Relaxed surfaces of Mg5CdO6 (C2/m)

Miller indices refer to the conventional cell with roughly a = 5.4 Å, b = 9.3 Å, c = 5.3 Å, beta = 109.8°. A slab's termination, or an adsorbate's site, needn't be the most stable one. Unless it was free, the lattice is the bulk crystal's, which may come from another functional.

A (131) slab (5 Cd, 25 Mg and 30 O atoms), relaxed in r2SCAN:
60
Lattice="6.808 0 0 2.7242 8.1888 0 0 0 23.1982" pbc="T T F"
Cd 4.089 5.459 7.112
O 4.789 0.695 7.174
O 7.472 2.035 7.335
O 3.385 3.308 7.316
O 6.213 4.737 7.27
O 8.781 6.201 7.305
O 4.832 7.605 7.328
Mg 6.817 0.031 7.365
Mg 2.712 1.375 7.37
Mg 5.471 2.714 7.356
Mg 1.354 4.062 7.353
Mg 6.823 6.834 7.352
Cd 4.759 0.682 9.447
Mg 3.415 3.439 9.447
O 1.385 4.109 9.355
Mg 6.107 4.788 9.441
Mg 2.073 6.131 9.432
Mg 4.762 7.474 9.445
O 2.818 8.143 9.439
O 2.63 1.43 9.474
Mg 0.684 2.051 9.45
O 5.507 2.842 9.461
O 4.067 5.444 9.512
O 6.782 6.705 9.455
O 4.794 7.52 11.496
Mg 0 0 11.599
Mg 2.723 1.366 11.592
O 7.439 1.934 11.601
Mg 5.447 2.73 11.611
O 3.499 3.359 11.576
Cd 1.362 4.094 11.599
O 6.034 4.83 11.622
Mg 4.085 5.459 11.587
O 2.093 6.255 11.598
Mg 6.81 6.823 11.606
O 4.738 0.668 11.702
O 2.75 1.484 13.743
O 5.465 2.744 13.686
O 4.025 5.347 13.737
Mg 8.848 6.138 13.748
O 6.902 6.759 13.724
O 6.714 0.045 13.76
Mg 4.771 0.715 13.753
Mg 7.459 2.058 13.766
Mg 3.426 3.401 13.757
O 8.148 4.08 13.843
Mg 6.117 4.75 13.751
Cd 4.773 7.506 13.751
Mg 2.709 1.354 15.846
Mg 8.178 4.127 15.845
Mg 4.061 5.475 15.842
Mg 6.82 6.814 15.828
Mg 2.716 8.158 15.833
O 4.7 0.584 15.87
O 0.751 1.988 15.893
O 3.32 3.452 15.928
O 6.148 4.881 15.883
O 2.06 6.154 15.863
O 4.743 7.494 16.024
Cd 5.443 2.73 16.086

A (10-1) slab (5 Cd, 25 Mg and 30 O atoms), relaxed in r2SCAN:
60
Lattice="6.0845 0 0 0 9.1448 0 0 0 23.2572" pbc="T T F"
Cd 4.563 4.572 7.125
O 3.049 0 7.186
O 0.059 2.977 7.294
O 2.988 2.969 7.342
O 0.059 6.168 7.294
O 2.988 6.176 7.342
O 0.006 0 7.394
Mg 1.514 1.509 7.385
Mg 4.577 1.511 7.385
Mg 1.518 4.572 7.364
Mg 1.514 7.636 7.385
Mg 4.577 7.634 7.385
O 1.515 4.572 9.363
Cd 3.036 0 9.475
Mg 6.083 0 9.475
O 1.456 1.616 9.5
O 4.627 1.606 9.461
Mg 3.06 3.062 9.466
Mg 6.07 3.067 9.466
Mg 3.06 6.083 9.466
Mg 6.07 6.077 9.466
O 1.456 7.529 9.5
O 4.627 7.539 9.461
O 4.571 4.572 9.563
O 6.076 0 11.509
Mg 1.517 1.541 11.629
Mg 4.559 1.528 11.629
O 3.101 2.967 11.6
Cd 1.517 4.572 11.629
Mg 4.559 4.572 11.629
O 3.101 6.178 11.6
Mg 1.517 7.603 11.629
Mg 4.559 7.617 11.629
O 3.043 0 11.748
O 6.017 2.967 11.657
O 6.017 6.178 11.657
O 4.548 4.572 13.695
Mg 3.035 0 13.783
Cd 6.082 0 13.782
O 1.579 1.616 13.757
O 4.492 1.606 13.796
Mg 3.049 3.067 13.791
Mg 6.059 3.062 13.791
Mg 3.049 6.077 13.791
Mg 6.059 6.083 13.791
O 1.579 7.529 13.757
O 4.492 7.539 13.796
O 1.519 4.572 13.894
O 3.028 0 15.863
Mg 1.52 1.509 15.872
Mg 4.542 1.511 15.872
O 0.046 2.969 15.915
Mg 1.516 4.572 15.893
O 0.046 6.176 15.915
Mg 1.52 7.636 15.872
Mg 4.542 7.634 15.872
O 2.975 2.977 15.963
O 2.975 6.168 15.963
O 6.07 0 16.071
Cd 4.556 4.572 16.132
